Relaxed surfaces of TlNdP2S7 (P21/c)

Miller indices refer to the conventional cell with roughly a = 9.9 Å, b = 12.5 Å, c = 9.1 Å, beta = 90.5°. A slab's termination, or an adsorbate's site, needn't be the most stable one. Unless it was free, the lattice is the bulk crystal's, which may come from another functional.

A (100) slab (8 Nd, 16 P, 56 S and 8 Tl atoms), relaxed in r2SCAN+rVV10:
88
Lattice="9.0191 0 0 0 12.2681 0 0 0 32.7538" pbc="T T F"
S 5.525 2.461 7.924
S 1.015 3.673 7.924
S 2.582 0.65 7.964
S 7.091 5.485 7.964
S 8.32 0.313 8.243
S 3.81 5.821 8.243
Tl 5.7 8.272 8.185
Tl 1.191 10.131 8.185
P 4.294 1.223 8.867
P 8.804 4.911 8.867
S 0.674 6.854 9.122
S 5.184 11.548 9.122
P 2.688 6.583 9.725
P 7.198 11.82 9.725
Nd 0.92 1.809 10.129
Nd 5.429 4.325 10.129
S 3.22 8.52 10.129
S 7.729 9.882 10.129
S 3.807 1.992 10.689
S 8.317 4.142 10.689
S 7.338 0.738 11.367
S 2.828 5.396 11.367
S 6.085 6.855 11.728
S 1.575 11.547 11.728
S 0.606 8.174 12.441
S 5.116 10.228 12.441
S 1.261 2.413 12.996
S 5.77 3.721 12.996
Nd 3.497 7.872 12.972
Nd 8.006 10.531 12.972
P 1.747 0.482 13.357
P 6.257 5.652 13.357
S 3.767 0.695 13.975
S 8.276 5.439 13.975
P 0.151 7.352 14.245
P 4.661 11.05 14.245
S 5.108 6.403 14.84
S 0.599 11.999 14.84
S 1.834 6.794 15.179
S 7.949 8.646 15.196
S 3.439 9.756 15.196
S 6.344 11.608 15.179
Tl 7.835 2.344 15.35
Tl 3.326 3.79 15.35
Tl 5.57 8.478 17.404
Tl 1.061 9.924 17.404
S 2.552 0.66 17.575
S 5.457 2.512 17.558
S 0.947 3.622 17.558
S 7.062 5.474 17.575
S 8.297 0.269 17.914
S 3.787 5.865 17.914
P 4.235 1.218 18.508
P 8.745 4.916 18.508
S 0.619 6.829 18.778
S 5.129 11.573 18.778
P 2.639 6.616 19.397
P 7.148 11.786 19.397
Nd 0.89 1.738 19.782
Nd 5.399 4.396 19.782
S 3.125 8.547 19.758
S 7.635 9.855 19.758
S 3.78 2.04 20.313
S 8.29 4.094 20.313
S 7.32 0.721 21.026
S 2.811 5.413 21.026
S 6.068 6.872 21.387
S 1.558 11.53 21.387
S 0.579 8.126 22.065
S 5.089 10.276 22.065
S 1.167 2.386 22.625
S 5.676 3.748 22.625
Nd 3.467 7.943 22.625
Nd 7.976 10.459 22.625
P 1.698 0.448 23.029
P 6.208 5.686 23.029
S 3.712 0.72 23.631
S 8.222 5.414 23.631
P 0.092 7.357 23.887
P 4.602 11.045 23.887
S 5.086 6.447 24.511
S 0.576 11.955 24.511
Tl 7.705 2.137 24.569
Tl 3.196 3.997 24.569
S 1.804 6.784 24.79
S 7.88 8.595 24.829
S 3.371 9.807 24.829
S 6.314 11.619 24.79

A (110) slab (8 Nd, 16 P, 56 S and 8 Tl atoms), relaxed in r2SCAN+rVV10 with the first 42 atoms held:
88
Lattice="9.0191 0 0 -0.0617 15.5986 0 0 0 31.3724" pbc="T T F"
S 2.778 3.417 12.212
S 2.475 13.167 12.432
S 8.287 1.967 12.462
S 3.388 9.193 12.519
P 4.164 14.173 12.823
S 8.235 13.072 12.934
S 7.898 8.321 13.204
P 0.099 6.715 13.258
Nd 0.824 15.392 13.505
P 6.207 4.846 13.61
S 3.778 0.33 13.748
Tl 1.009 10.697 14.136
S 8.222 5.053 14.242
S 5.06 12.824 14.205
S 5.047 6.346 14.302
S 1.787 6.857 14.328
S 5.718 3.102 14.516
P 7.075 13.388 14.556
Tl 5.518 9.535 15.048
S 7.226 15.342 15.096
S 1.209 2.057 15.337
S 7.564 12.094 16.036
Tl 3.254 4.616 16.324
S 1.485 14.408 16.276
P 1.697 0.763 16.817
S 3.054 11.049 16.856
S 6.985 7.294 17.044
S 3.725 7.804 17.07
S 0.55 9.098 17.131
S 3.712 1.327 17.168
Tl 7.763 3.454 17.237
S 4.995 13.821 17.625
P 2.566 9.305 17.762
Nd 7.887 14.357 17.867
P 8.673 7.435 18.114
S 0.875 5.83 18.169
S 0.538 1.079 18.438
P 4.547 15.577 18.549
S 6.297 0.983 18.94
S 5.384 4.958 18.853
S 0.485 12.183 18.911
S 5.995 10.734 19.161
S 1.198 11.986 7.84
S 1.101 8.648 8.576
Tl 3.206 14.24 9.094
P 1.493 10.533 9.164
S 3.105 5.105 9.308
S 7.042 1.337 9.459
S 3.794 1.845 9.482
S 0.631 3.106 9.511
S 3.6 10.878 9.485
Tl 7.874 13.238 9.622
S 5.112 7.866 10.016
P 2.647 3.352 10.168
Nd 7.961 8.552 10.444
P 8.722 1.502 10.522
S 0.851 15.457 10.619
P 4.554 9.627 10.919
S 0.459 10.882 10.896
S 0.527 6.281 11.313
S 6.22 10.699 11.287
S 5.415 14.599 11.307
S 6.064 4.784 11.588
Nd 5.378 1.874 11.849
Nd 3.441 6.305 11.887
Nd 5.331 7.845 19.485
Nd 3.394 12.277 19.524
S 2.708 9.367 19.785
S 2.552 3.451 20.086
S 8.245 7.87 20.059
S 3.296 15.15 20.066
S 8.313 3.269 20.476
P 4.218 4.524 20.453
S 7.859 14.292 20.754
Nd 0.811 5.599 20.929
P 0.051 12.649 20.851
P 6.125 10.799 21.204
S 3.66 6.285 21.356
Tl 0.898 0.913 21.75
S 5.172 3.273 21.887
S 8.142 11.045 21.861
S 4.978 12.306 21.89
S 1.731 12.814 21.913
S 5.668 9.045 22.064
P 7.279 3.618 22.208
Tl 5.505 15.509 22.278
S 7.671 5.503 22.796
S 7.575 2.165 23.532
